Relaxed structures from a DFT study of Co at the Σ7 (321)[-111] symmetric tilt grain boundary in fcc Cu

They can include metastable forms and reference structures, such as a clean host or a free molecule. Learned potentials proposed many of the starting structures, and made any amorphous part.

A periodic cell (CoCu199, net moment 1.9 μB), relaxed in r2SCAN with the first 32 atoms held:
200
Lattice="8.2576 -3.8621 0 8.2576 7.7243 0 0 0 24.3917" pbc="T T T"
Cu 5.228 -0.902 0.662
Cu 3.164 2.96 0.662
Cu 9.357 2.96 0.662
Cu 7.293 6.822 0.662
Cu 3.298 0.558 1.048
Cu 9.491 0.558 1.048
Cu 7.427 4.42 1.048
Cu 13.62 4.42 1.048
Cu 9.492 -2.159 1.667
Cu 7.427 1.703 1.667
Cu 13.621 1.704 1.667
Cu 11.556 5.566 1.667
Cu 7.43 -0.774 1.836
Cu 5.365 3.088 1.836
Cu 11.559 3.088 1.836
Cu 9.494 6.95 1.836
Cu 4.968 -0.919 22.712
Cu 11.162 -0.919 22.712
Cu 9.097 2.943 22.712
Cu 15.29 2.943 22.712
Cu 6.919 -2.384 23.582
Cu 4.854 1.478 23.582
Cu 11.048 1.478 23.582
Cu 8.983 5.34 23.582
Cu 0.879 0.191 23.867
Cu 7.073 0.191 23.867
Cu 5.008 4.053 23.867
Cu 11.202 4.053 23.867
Cu 2.865 -1.233 23.986
Cu 9.059 -1.233 23.986
Cu 6.994 2.629 23.986
Cu 13.188 2.629 23.986
Cu 7.43 -3.18 2.499
Cu 5.365 0.683 2.499
Cu 11.559 0.683 2.499
Cu 9.495 4.545 2.499
Cu 5.384 -1.781 3.007
Cu 3.319 2.081 3.007
Cu 9.513 2.081 3.007
Cu 7.449 5.944 3.007
Cu 3.285 -0.413 3.416
Cu 9.478 -0.414 3.416
Cu 7.414 3.449 3.415
Cu 13.607 3.449 3.416
Cu 1.234 0.919 3.949
Cu 7.427 0.918 3.949
Cu 5.363 4.781 3.949
Cu 11.556 4.781 3.949
Cu 7.436 -1.532 4.38
Cu 5.371 2.33 4.38
Cu 11.565 2.331 4.38
Cu 9.5 6.193 4.38
Cu 5.354 -0.143 4.889
Cu 11.547 -0.143 4.889
Cu 9.483 3.719 4.889
Cu 15.676 3.719 4.889
Cu 3.296 1.23 5.369
Cu 9.489 1.23 5.369
Cu 7.425 5.092 5.37
Cu 13.618 5.092 5.37
Cu 3.291 -1.255 5.815
Cu 9.485 -1.255 5.815
Cu 7.42 2.607 5.813
Cu 13.613 2.607 5.814
Cu 1.23 0.111 6.317
Cu 7.423 0.111 6.316
Cu 5.358 3.973 6.316
Cu 11.552 3.973 6.317
Cu 7.416 -2.357 6.803
Cu 5.35 1.505 6.802
Cu 11.543 1.505 6.802
Cu 9.48 5.368 6.802
Cu 5.355 -0.962 7.265
Cu 3.289 2.901 7.265
Cu 9.483 2.901 7.263
Cu 7.42 6.764 7.264
Cu 3.291 0.394 7.756
Cu 9.484 0.393 7.755
Cu 7.42 4.255 7.755
Cu 13.614 4.256 7.756
Cu 9.476 -2.094 8.189
Cu 7.41 1.769 8.184
Cu 13.604 1.769 8.187
Cu 11.541 5.631 8.188
Cu 7.42 -0.724 8.715
Cu 5.355 3.14 8.714
Cu 11.55 3.14 8.716
Cu 9.486 7.003 8.716
Cu 11.521 0.705 9.25
Cu 9.458 4.569 9.249
Cu 7.394 -3.156 9.253
Cu 5.328 0.705 9.25
Cu 5.363 -1.763 9.599
Cu 3.299 2.099 9.599
Cu 9.491 2.101 9.595
Cu 7.427 5.962 9.596
Cu 3.282 -0.495 10.135
Cu 9.474 -0.497 10.135
Cu 7.409 3.366 10.133
Cu 13.603 3.367 10.135
Cu 1.213 0.924 10.521
Cu 7.406 0.924 10.511
Cu 5.339 4.787 10.516
Cu 11.534 4.787 10.518
Cu 7.522 -1.472 11.407
Cu 5.458 2.392 11.393
Cu 11.65 2.39 11.396
Cu 9.584 6.251 11.391
Cu 5.308 -0.185 11.675
Cu 11.494 -0.184 11.675
Cu 9.429 3.68 11.672
Cu 15.627 3.677 11.672
Cu 3.318 1.24 11.79
Cu 9.509 1.245 11.784
Cu 7.441 5.103 11.785
Cu 13.636 5.101 11.79
Cu 7.16 0.921 12.849
Cu 9.221 -2.956 12.864
Cu 5.094 4.76 12.858
Cu 11.283 4.757 12.86
Cu 2.896 -0.562 13.234
Cu 9.102 -0.551 13.235
Cu 7.036 3.314 13.246
Cu 13.224 3.3 13.239
Cu 4.953 -1.708 13.866
Cu 2.901 2.163 13.866
Cu 9.096 2.162 13.865
Cu 7.028 6.017 13.866
Cu 7.022 -3.094 14.032
Cu 4.96 0.772 14.029
Cu 11.158 0.777 14.036
Cu 9.09 4.637 14.038
Co 7.035 -0.691 14.669
Cu 4.964 3.179 14.697
Cu 11.157 3.181 14.7
Cu 9.09 7.042 14.697
Cu 9.075 -2.082 15.206
Cu 7.008 1.779 15.204
Cu 13.2 1.781 15.205
Cu 11.131 5.644 15.205
Cu 2.915 0.411 15.61
Cu 9.108 0.413 15.61
Cu 7.041 4.276 15.616
Cu 13.235 4.276 15.613
Cu 4.967 -0.92 16.146
Cu 11.158 -0.916 16.147
Cu 9.091 2.946 16.147
Cu 15.284 2.944 16.147
Cu 7.02 -2.33 16.576
Cu 4.952 1.53 16.572
Cu 11.147 1.534 16.578
Cu 9.08 5.395 16.579
Cu 0.843 0.142 17.087
Cu 7.03 0.145 17.081
Cu 4.969 4.005 17.087
Cu 11.162 4.007 17.088
Cu 2.898 -1.228 17.567
Cu 9.088 -1.225 17.565
Cu 7.025 2.635 17.568
Cu 13.219 2.634 17.567
Cu 2.899 1.258 18.009
Cu 9.093 1.257 18.01
Cu 7.029 5.119 18.013
Cu 13.223 5.118 18.012
Cu 4.959 -0.107 18.513
Cu 11.154 -0.108 18.513
Cu 9.089 3.754 18.513
Cu 15.284 3.754 18.514
Cu 7.031 -1.502 18.998
Cu 4.967 2.358 18.997
Cu 11.16 2.359 18.999
Cu 9.096 6.222 19
Cu 9.092 -2.896 19.46
Cu 7.027 0.964 19.461
Cu 13.22 0.964 19.462
Cu 11.156 4.827 19.462
Cu 2.895 -0.389 19.951
Cu 9.089 -0.39 19.951
Cu 7.025 3.472 19.952
Cu 13.218 3.472 19.952
Cu 4.968 -1.764 20.383
Cu 2.904 2.098 20.382
Cu 9.097 2.097 20.383
Cu 7.032 5.959 20.384
Cu 7.022 -3.136 20.91
Cu 4.957 0.727 20.911
Cu 11.151 0.727 20.911
Cu 9.086 4.589 20.911
Cu 7.048 -0.701 21.446
Cu 4.984 3.161 21.446
Cu 11.177 3.162 21.446
Cu 9.112 7.024 21.447
Cu 9.078 -2.094 21.794
Cu 7.013 1.768 21.795
Cu 13.206 1.768 21.795
Cu 11.142 5.631 21.794
Cu 2.901 0.5 22.328
Cu 9.094 0.5 22.328
Cu 7.029 4.362 22.329
Cu 13.222 4.362 22.328

A periodic cell (CoCu199, net moment 1.9 μB), relaxed in r2SCAN with the first 32 atoms held:
200
Lattice="8.2576 -3.8621 0 8.2576 7.7243 0 0 0 24.3917" pbc="T T T"
Cu 5.228 -0.902 0.662
Cu 3.164 2.96 0.662
Cu 9.357 2.96 0.662
Cu 7.293 6.822 0.662
Cu 3.298 0.558 1.048
Cu 9.491 0.558 1.048
Cu 7.427 4.42 1.048
Cu 13.62 4.42 1.048
Cu 9.492 -2.159 1.667
Cu 7.427 1.703 1.667
Cu 13.621 1.704 1.667
Cu 11.556 5.566 1.667
Cu 7.43 -0.774 1.836
Cu 5.365 3.088 1.836
Cu 11.559 3.088 1.836
Cu 9.494 6.95 1.836
Cu 4.968 -0.919 22.712
Cu 11.162 -0.919 22.712
Cu 9.097 2.943 22.712
Cu 15.29 2.943 22.712
Cu 6.919 -2.384 23.582
Cu 4.854 1.478 23.582
Cu 11.048 1.478 23.582
Cu 8.983 5.34 23.582
Cu 0.879 0.191 23.867
Cu 7.073 0.191 23.867
Cu 5.008 4.053 23.867
Cu 11.202 4.053 23.867
Cu 2.865 -1.233 23.986
Cu 9.059 -1.233 23.986
Cu 6.994 2.629 23.986
Cu 13.188 2.629 23.986
Cu 7.43 -3.18 2.499
Cu 5.366 0.682 2.5
Cu 11.559 0.682 2.5
Cu 9.495 4.544 2.499
Cu 5.384 -1.781 3.007
Cu 3.32 2.081 3.007
Cu 9.513 2.081 3.007
Cu 7.449 5.943 3.007
Cu 3.285 -0.414 3.416
Cu 9.479 -0.414 3.416
Cu 7.414 3.448 3.416
Cu 13.607 3.448 3.416
Cu 1.235 0.918 3.949
Cu 7.428 0.918 3.949
Cu 5.363 4.779 3.949
Cu 11.556 4.78 3.948
Cu 7.437 -1.532 4.38
Cu 5.372 2.33 4.381
Cu 11.565 2.33 4.379
Cu 9.5 6.191 4.379
Cu 5.355 -0.143 4.89
Cu 11.548 -0.144 4.89
Cu 9.483 3.717 4.889
Cu 15.677 3.719 4.889
Cu 3.297 1.229 5.37
Cu 9.49 1.228 5.37
Cu 7.425 5.091 5.369
Cu 13.618 5.091 5.369
Cu 3.292 -1.256 5.814
Cu 9.486 -1.256 5.814
Cu 7.421 2.606 5.816
Cu 13.614 2.606 5.814
Cu 1.231 0.11 6.316
Cu 7.424 0.111 6.316
Cu 5.359 3.972 6.317
Cu 11.552 3.972 6.316
Cu 7.415 -2.358 6.801
Cu 5.352 1.505 6.803
Cu 11.545 1.505 6.801
Cu 9.48 5.365 6.801
Cu 5.355 -0.962 7.264
Cu 3.29 2.899 7.266
Cu 9.484 2.899 7.265
Cu 7.42 6.762 7.264
Cu 3.293 0.392 7.755
Cu 9.486 0.39 7.761
Cu 7.421 4.254 7.756
Cu 13.613 4.256 7.753
Cu 9.476 -2.095 8.188
Cu 7.414 1.766 8.192
Cu 13.607 1.77 8.187
Cu 11.54 5.631 8.186
Cu 7.421 -0.723 8.716
Cu 5.359 3.14 8.716
Cu 11.549 3.141 8.713
Cu 9.485 6.999 8.713
Cu 7.391 -3.157 9.248
Cu 11.525 0.706 9.247
Cu 9.456 4.566 9.247
Cu 5.328 0.705 9.251
Cu 5.361 -1.762 9.599
Cu 3.3 2.1 9.599
Cu 9.494 2.098 9.602
Cu 7.428 5.962 9.599
Cu 3.28 -0.495 10.136
Cu 7.409 3.365 10.137
Cu 13.602 3.368 10.13
Co 9.474 -0.489 10.156
Cu 1.206 0.918 10.516
Cu 7.401 0.922 10.524
Cu 5.341 4.788 10.519
Cu 11.529 4.788 10.516
Cu 7.507 -1.482 11.391
Cu 5.453 2.39 11.397
Cu 11.65 2.392 11.389
Cu 9.582 6.252 11.396
Cu 5.296 -0.183 11.678
Cu 11.496 -0.175 11.678
Cu 9.432 3.689 11.674
Cu 15.616 3.676 11.675
Cu 3.307 1.246 11.788
Cu 9.506 1.262 11.802
Cu 7.441 5.103 11.79
Cu 13.623 5.1 11.789
Cu 0.963 0.896 12.857
Cu 7.157 0.899 12.864
Cu 5.095 4.764 12.863
Cu 11.286 4.762 12.862
Cu 2.904 -0.558 13.237
Cu 9.095 -0.563 13.217
Cu 7.03 3.303 13.238
Cu 13.222 3.302 13.241
Cu 4.965 -1.699 13.866
Cu 2.897 2.164 13.866
Cu 9.088 2.169 13.878
Cu 7.028 6.026 13.867
Cu 7.022 -3.086 14.034
Cu 4.958 0.777 14.036
Cu 11.15 0.778 14.038
Cu 9.086 4.641 14.035
Cu 7.027 -0.681 14.697
Cu 4.959 3.182 14.697
Cu 11.153 3.183 14.699
Cu 9.09 7.046 14.697
Cu 9.068 -2.076 15.199
Cu 7.001 1.784 15.206
Cu 13.197 1.784 15.205
Cu 11.133 5.647 15.204
Cu 2.909 0.417 15.61
Cu 9.102 0.414 15.607
Cu 7.038 4.278 15.611
Cu 13.231 4.279 15.612
Cu 4.96 -0.914 16.146
Cu 11.152 -0.915 16.146
Cu 15.281 2.948 16.147
Cu 9.088 2.948 16.154
Cu 7.015 -2.327 16.576
Cu 4.949 1.536 16.578
Cu 11.142 1.535 16.577
Cu 9.079 5.398 16.576
Cu 0.837 0.147 17.084
Cu 7.03 0.146 17.086
Cu 4.966 4.008 17.086
Cu 11.16 4.009 17.087
Cu 2.894 -1.225 17.566
Cu 9.087 -1.226 17.564
Cu 7.022 2.637 17.567
Cu 13.216 2.636 17.566
Cu 2.898 1.259 18.01
Cu 9.091 1.257 18.01
Cu 7.027 5.121 18.011
Cu 13.221 5.121 18.011
Cu 4.958 -0.107 18.513
Cu 11.152 -0.107 18.512
Cu 9.087 3.757 18.515
Cu 15.281 3.755 18.513
Cu 7.03 -1.501 18.998
Cu 4.965 2.361 18.999
Cu 11.158 2.361 18.998
Cu 9.095 6.224 18.998
Cu 9.09 -2.896 19.46
Cu 7.025 0.966 19.461
Cu 13.219 0.966 19.461
Cu 11.155 4.829 19.461
Cu 2.894 -0.388 19.951
Cu 9.088 -0.389 19.951
Cu 7.023 3.474 19.952
Cu 13.216 3.474 19.951
Cu 4.967 -1.764 20.383
Cu 2.903 2.098 20.383
Cu 9.096 2.099 20.383
Cu 7.032 5.96 20.383
Cu 7.021 -3.135 20.91
Cu 4.956 0.728 20.911
Cu 11.15 0.727 20.91
Cu 9.085 4.59 20.911
Cu 7.047 -0.7 21.446
Cu 4.983 3.162 21.447
Cu 11.176 3.163 21.446
Cu 9.112 7.025 21.446
Cu 9.077 -2.093 21.794
Cu 7.013 1.769 21.794
Cu 13.206 1.769 21.794
Cu 11.141 5.631 21.794
Cu 2.9 0.5 22.329
Cu 9.093 0.5 22.328
Cu 7.029 4.362 22.329
Cu 13.222 4.363 22.328

A periodic cell (CoCu199, net moment 1.9 μB), relaxed in r2SCAN with the first 32 atoms held:
200
Lattice="8.2576 -3.8621 0 8.2576 7.7243 0 0 0 24.3917" pbc="T T T"
Cu 5.228 -0.902 0.662
Cu 3.164 2.96 0.662
Cu 9.357 2.96 0.662
Cu 7.293 6.822 0.662
Cu 3.298 0.558 1.048
Cu 9.491 0.558 1.048
Cu 7.427 4.42 1.048
Cu 13.62 4.42 1.048
Cu 9.492 -2.159 1.667
Cu 7.427 1.703 1.667
Cu 13.621 1.704 1.667
Cu 11.556 5.566 1.667
Cu 7.43 -0.774 1.836
Cu 5.365 3.088 1.836
Cu 11.559 3.088 1.836
Cu 9.494 6.95 1.836
Cu 4.968 -0.919 22.712
Cu 11.162 -0.919 22.712
Cu 9.097 2.943 22.712
Cu 15.29 2.943 22.712
Cu 6.919 -2.384 23.582
Cu 4.854 1.478 23.582
Cu 11.048 1.478 23.582
Cu 8.983 5.34 23.582
Cu 0.879 0.191 23.867
Cu 7.073 0.191 23.867
Cu 5.008 4.053 23.867
Cu 11.202 4.053 23.867
Cu 2.865 -1.233 23.986
Cu 9.059 -1.233 23.986
Cu 6.994 2.629 23.986
Cu 13.188 2.629 23.986
Cu 7.43 -3.18 2.5
Cu 5.366 0.682 2.5
Cu 11.559 0.682 2.499
Cu 9.495 4.544 2.499
Cu 5.385 -1.781 3.007
Cu 3.32 2.08 3.007
Cu 9.514 2.081 3.007
Cu 7.449 5.942 3.008
Cu 3.286 -0.415 3.416
Cu 9.479 -0.415 3.415
Cu 7.415 3.447 3.416
Cu 13.608 3.448 3.416
Cu 1.235 0.917 3.949
Cu 7.428 0.917 3.948
Cu 5.364 4.779 3.949
Cu 11.557 4.779 3.949
Cu 7.437 -1.534 4.38
Cu 5.372 2.329 4.381
Cu 11.566 2.328 4.38
Cu 9.502 6.191 4.379
Cu 5.356 -0.145 4.889
Cu 11.55 -0.145 4.889
Cu 9.485 3.717 4.889
Cu 15.678 3.717 4.89
Cu 3.298 1.227 5.37
Cu 9.491 1.228 5.368
Cu 7.427 5.089 5.37
Cu 13.62 5.09 5.369
Cu 3.293 -1.258 5.815
Cu 9.487 -1.258 5.814
Cu 7.422 2.604 5.814
Cu 13.616 2.604 5.815
Cu 1.232 0.107 6.315
Cu 7.425 0.108 6.315
Cu 5.361 3.97 6.317
Cu 11.555 3.97 6.316
Cu 7.418 -2.36 6.801
Cu 5.353 1.502 6.803
Cu 11.547 1.502 6.803
Cu 9.482 5.364 6.802
Cu 5.357 -0.965 7.265
Cu 3.293 2.897 7.266
Cu 9.486 2.898 7.262
Cu 7.422 6.759 7.266
Cu 3.296 0.39 7.757
Cu 9.487 0.39 7.752
Cu 7.424 4.252 7.757
Cu 13.618 4.252 7.756
Cu 9.479 -2.101 8.183
Cu 7.413 1.764 8.186
Cu 13.608 1.765 8.188
Cu 11.544 5.626 8.187
Cu 7.423 -0.726 8.713
Cu 5.359 3.136 8.717
Cu 11.553 3.136 8.714
Cu 9.489 6.997 8.714
Cu 7.398 -3.161 9.25
Cu 5.333 0.702 9.253
Cu 11.523 0.703 9.253
Cu 9.462 4.564 9.252
Cu 5.368 -1.767 9.598
Cu 3.304 2.093 9.599
Cu 9.494 2.097 9.59
Cu 7.432 5.957 9.6
Cu 3.287 -0.502 10.134
Cu 9.48 -0.508 10.119
Cu 7.413 3.36 10.134
Cu 13.607 3.362 10.134
Cu 1.22 0.917 10.517
Cu 7.41 0.918 10.519
Cu 5.344 4.783 10.518
Cu 11.539 4.781 10.516
Cu 7.529 -1.48 11.392
Cu 5.472 2.388 11.415
Cu 11.656 2.387 11.405
Cu 9.589 6.241 11.388
Cu 5.315 -0.189 11.675
Cu 11.511 -0.194 11.672
Cu 9.431 3.664 11.681
Cu 15.63 3.672 11.673
Cu 3.326 1.232 11.789
Cu 9.523 1.217 11.765
Cu 7.445 5.095 11.79
Cu 13.643 5.098 11.788
Cu 0.969 0.893 12.858
Cu 7.171 0.906 12.864
Cu 5.106 4.758 12.862
Cu 11.296 4.757 12.857
Cu 2.901 -0.564 13.239
Cu 9.101 -0.566 13.236
Cu 13.231 3.301 13.242
Cu 7.052 3.31 13.262
Co 9.128 2.146 13.841
Cu 4.967 -1.701 13.864
Cu 2.903 2.158 13.863
Cu 7.036 6.027 13.866
Cu 7.028 -3.084 14.032
Cu 4.962 0.774 14.032
Cu 11.167 0.771 14.034
Cu 9.103 4.658 14.027
Cu 7.026 -0.68 14.696
Cu 4.963 3.18 14.7
Cu 11.161 3.188 14.702
Cu 9.092 7.053 14.705
Cu 9.071 -2.076 15.204
Cu 7 1.782 15.211
Cu 13.202 1.784 15.204
Cu 11.139 5.65 15.206
Cu 2.913 0.417 15.612
Cu 9.099 0.418 15.605
Cu 7.041 4.283 15.615
Cu 13.236 4.281 15.613
Cu 4.962 -0.913 16.146
Cu 11.151 -0.915 16.145
Cu 9.083 2.95 16.136
Cu 15.282 2.95 16.148
Cu 7.017 -2.324 16.577
Cu 4.946 1.536 16.582
Cu 11.14 1.536 16.572
Cu 9.081 5.399 16.576
Cu 0.838 0.148 17.089
Cu 7.03 0.147 17.089
Cu 4.965 4.01 17.086
Cu 11.159 4.009 17.087
Cu 2.895 -1.225 17.567
Cu 9.088 -1.224 17.566
Cu 7.021 2.639 17.568
Cu 13.215 2.637 17.565
Cu 2.896 1.26 18.013
Cu 9.091 1.261 18.007
Cu 7.027 5.123 18.011
Cu 13.22 5.122 18.01
Cu 4.959 -0.106 18.513
Cu 11.152 -0.105 18.511
Cu 9.087 3.756 18.51
Cu 15.28 3.757 18.513
Cu 7.03 -1.5 18.999
Cu 4.965 2.362 19
Cu 11.159 2.361 18.997
Cu 9.094 6.224 18.999
Cu 9.089 -2.895 19.463
Cu 7.026 0.967 19.461
Cu 13.219 0.967 19.461
Cu 11.154 4.828 19.461
Cu 2.895 -0.388 19.951
Cu 9.088 -0.387 19.95
Cu 7.023 3.475 19.952
Cu 13.216 3.474 19.951
Cu 4.967 -1.764 20.382
Cu 2.902 2.099 20.383
Cu 9.096 2.099 20.381
Cu 7.031 5.962 20.383
Cu 7.02 -3.134 20.912
Cu 4.956 0.728 20.911
Cu 11.15 0.728 20.91
Cu 9.085 4.59 20.911
Cu 7.047 -0.699 21.446
Cu 4.983 3.163 21.446
Cu 11.176 3.163 21.446
Cu 9.111 7.025 21.446
Cu 9.077 -2.092 21.794
Cu 7.013 1.77 21.794
Cu 13.205 1.769 21.794
Cu 11.141 5.631 21.794
Cu 2.9 0.5 22.328
Cu 9.093 0.501 22.328
Cu 7.029 4.363 22.329
Cu 13.221 4.363 22.329

A slab (CoCu199, net moment 1.9 μB), relaxed in r2SCAN with the first 32 atoms held:
200
Lattice="8.2576 -3.8621 0 8.2576 7.7243 0 0 0 36.37" pbc="T T F"
Cu 4.974 -0.899 16.291
Cu 11.168 -0.899 16.291
Cu 9.103 2.963 16.291
Cu 15.297 2.963 16.291
Cu 6.921 -2.365 17.173
Cu 4.856 1.497 17.173
Cu 11.05 1.497 17.173
Cu 8.985 5.359 17.173
Cu 0.884 0.216 17.443
Cu 7.078 0.216 17.443
Cu 5.014 4.078 17.443
Cu 11.207 4.078 17.443
Cu 2.869 -1.207 17.562
Cu 9.063 -1.207 17.562
Cu 6.998 2.655 17.562
Cu 13.192 2.655 17.562
Cu 5.237 -0.889 18.631
Cu 11.431 -0.889 18.631
Cu 9.366 2.973 18.631
Cu 15.559 2.973 18.631
Cu 3.312 0.571 19.028
Cu 9.506 0.571 19.028
Cu 7.441 4.433 19.028
Cu 13.635 4.433 19.028
Cu 9.502 -2.153 19.629
Cu 7.438 1.709 19.629
Cu 13.631 1.709 19.629
Cu 11.566 5.571 19.629
Cu 7.442 -0.772 19.793
Cu 5.377 3.09 19.793
Cu 11.571 3.09 19.793
Cu 9.506 6.952 19.793
Cu 9.113 -2.842 6.508
Cu 7.048 1.02 6.508
Cu 13.241 1.02 6.508
Cu 11.177 4.882 6.508
Cu 2.886 -0.375 6.901
Cu 9.08 -0.375 6.901
Cu 7.015 3.487 6.901
Cu 13.208 3.487 6.901
Cu 4.951 -1.747 7.31
Cu 2.887 2.116 7.31
Cu 9.08 2.116 7.31
Cu 7.016 5.978 7.31
Cu 7.004 -3.14 7.754
Cu 4.94 0.722 7.754
Cu 11.133 0.722 7.754
Cu 9.068 4.584 7.754
Cu 6.991 -0.691 8.221
Cu 4.926 3.171 8.221
Cu 11.12 3.171 8.221
Cu 9.055 7.033 8.221
Cu 9.061 -2.033 8.762
Cu 6.997 1.829 8.762
Cu 13.19 1.829 8.762
Cu 11.126 5.691 8.762
Cu 2.886 0.459 9.226
Cu 9.08 0.459 9.226
Cu 7.015 4.321 9.226
Cu 13.209 4.321 9.226
Cu 4.956 -0.92 9.695
Cu 11.15 -0.92 9.695
Cu 9.085 2.942 9.695
Cu 15.278 2.942 9.695
Cu 7.017 -2.304 10.172
Cu 4.953 1.558 10.172
Cu 11.146 1.558 10.172
Cu 9.082 5.42 10.172
Cu 0.828 0.165 10.642
Cu 7.022 0.165 10.642
Cu 4.957 4.027 10.642
Cu 11.15 4.027 10.642
Cu 2.896 -1.21 11.13
Cu 9.089 -1.21 11.13
Cu 7.025 2.652 11.13
Cu 13.218 2.652 11.13
Cu 2.896 1.277 11.598
Cu 9.09 1.277 11.598
Cu 7.025 5.139 11.598
Cu 13.219 5.139 11.598
Cu 4.96 -0.095 12.08
Cu 11.153 -0.095 12.08
Cu 9.088 3.767 12.08
Cu 15.282 3.767 12.08
Cu 7.032 -1.479 12.573
Cu 4.967 2.383 12.573
Cu 11.16 2.383 12.573
Cu 9.096 6.245 12.573
Cu 9.091 -2.878 13.033
Cu 7.026 0.985 13.033
Cu 13.219 0.985 13.033
Cu 11.155 4.847 13.033
Cu 2.896 -0.373 13.523
Cu 9.09 -0.373 13.523
Cu 7.025 3.489 13.523
Cu 13.218 3.489 13.523
Cu 4.971 -1.744 13.963
Cu 2.906 2.118 13.963
Cu 9.099 2.118 13.963
Cu 7.035 5.981 13.963
Cu 7.026 -3.118 14.48
Cu 4.962 0.744 14.481
Cu 11.155 0.744 14.481
Cu 9.091 4.606 14.481
Cu 7.052 -0.684 15.02
Cu 4.987 3.178 15.02
Cu 11.181 3.178 15.02
Cu 9.117 7.04 15.02
Cu 9.081 -2.077 15.37
Cu 7.017 1.785 15.37
Cu 13.21 1.785 15.37
Cu 11.146 5.647 15.37
Cu 2.907 0.519 15.898
Cu 9.1 0.518 15.897
Cu 7.036 4.38 15.897
Cu 13.23 4.38 15.897
Cu 7.444 -3.175 20.477
Cu 5.38 0.687 20.477
Cu 11.574 0.687 20.478
Cu 9.509 4.549 20.477
Cu 5.397 -1.774 20.98
Cu 3.333 2.089 20.98
Cu 9.527 2.088 20.98
Cu 7.462 5.95 20.981
Cu 3.299 -0.412 21.388
Cu 9.492 -0.412 21.389
Cu 7.427 3.45 21.389
Cu 13.621 3.45 21.388
Cu 1.249 0.925 21.915
Cu 7.443 0.926 21.916
Cu 5.379 4.788 21.916
Cu 11.572 4.787 21.916
Cu 7.452 -1.522 22.346
Cu 5.387 2.34 22.347
Cu 11.581 2.34 22.348
Cu 9.517 6.203 22.347
Cu 5.37 -0.141 22.866
Cu 11.563 -0.14 22.867
Cu 9.498 3.722 22.866
Cu 15.691 3.721 22.866
Cu 3.313 1.233 23.335
Cu 9.506 1.232 23.335
Cu 7.442 5.094 23.337
Cu 13.636 5.094 23.335
Cu 3.308 -1.25 23.791
Cu 9.502 -1.251 23.792
Cu 7.435 2.612 23.792
Cu 13.629 2.611 23.792
Cu 1.245 0.123 24.289
Cu 7.438 0.122 24.287
Cu 5.374 3.985 24.289
Cu 11.568 3.985 24.288
Cu 7.439 -2.35 24.762
Cu 5.375 1.511 24.762
Cu 11.565 1.513 24.764
Cu 9.503 5.375 24.761
Cu 5.372 -0.977 25.246
Cu 3.308 2.885 25.245
Cu 9.499 2.885 25.247
Cu 7.436 6.746 25.246
Cu 3.306 0.395 25.723
Cu 9.498 0.395 25.724
Cu 7.436 4.255 25.727
Cu 13.629 4.258 25.723
Cu 9.494 -2.076 26.191
Cu 7.433 1.784 26.192
Cu 13.624 1.785 26.189
Cu 11.558 5.649 26.19
Cu 7.435 -0.69 26.677
Cu 5.371 3.169 26.676
Cu 11.564 3.172 26.677
Cu 9.497 7.033 26.675
Cu 7.428 -3.171 27.139
Cu 5.363 0.689 27.14
Cu 11.558 0.69 27.14
Cu 9.493 4.553 27.142
Cu 5.343 -1.805 27.607
Cu 3.281 2.055 27.607
Co 9.482 2.057 27.626
Cu 7.408 5.92 27.606
Cu 3.271 -0.463 28.143
Cu 9.466 -0.462 28.147
Cu 7.403 3.399 28.149
Cu 13.597 3.4 28.143
Cu 1.22 0.95 28.612
Cu 7.413 0.951 28.616
Cu 5.35 4.813 28.611
Cu 11.541 4.814 28.612
Cu 7.423 -1.52 29.06
Cu 5.362 2.342 29.063
Cu 11.556 2.348 29.067
Cu 9.49 6.208 29.063
Cu 5.355 -0.15 29.465
Cu 11.554 -0.147 29.461
Cu 9.482 3.72 29.477
Cu 15.681 3.715 29.466
Cu 3.327 1.246 29.862
Cu 9.519 1.248 29.877
Cu 7.453 5.115 29.864
Cu 13.648 5.107 29.862
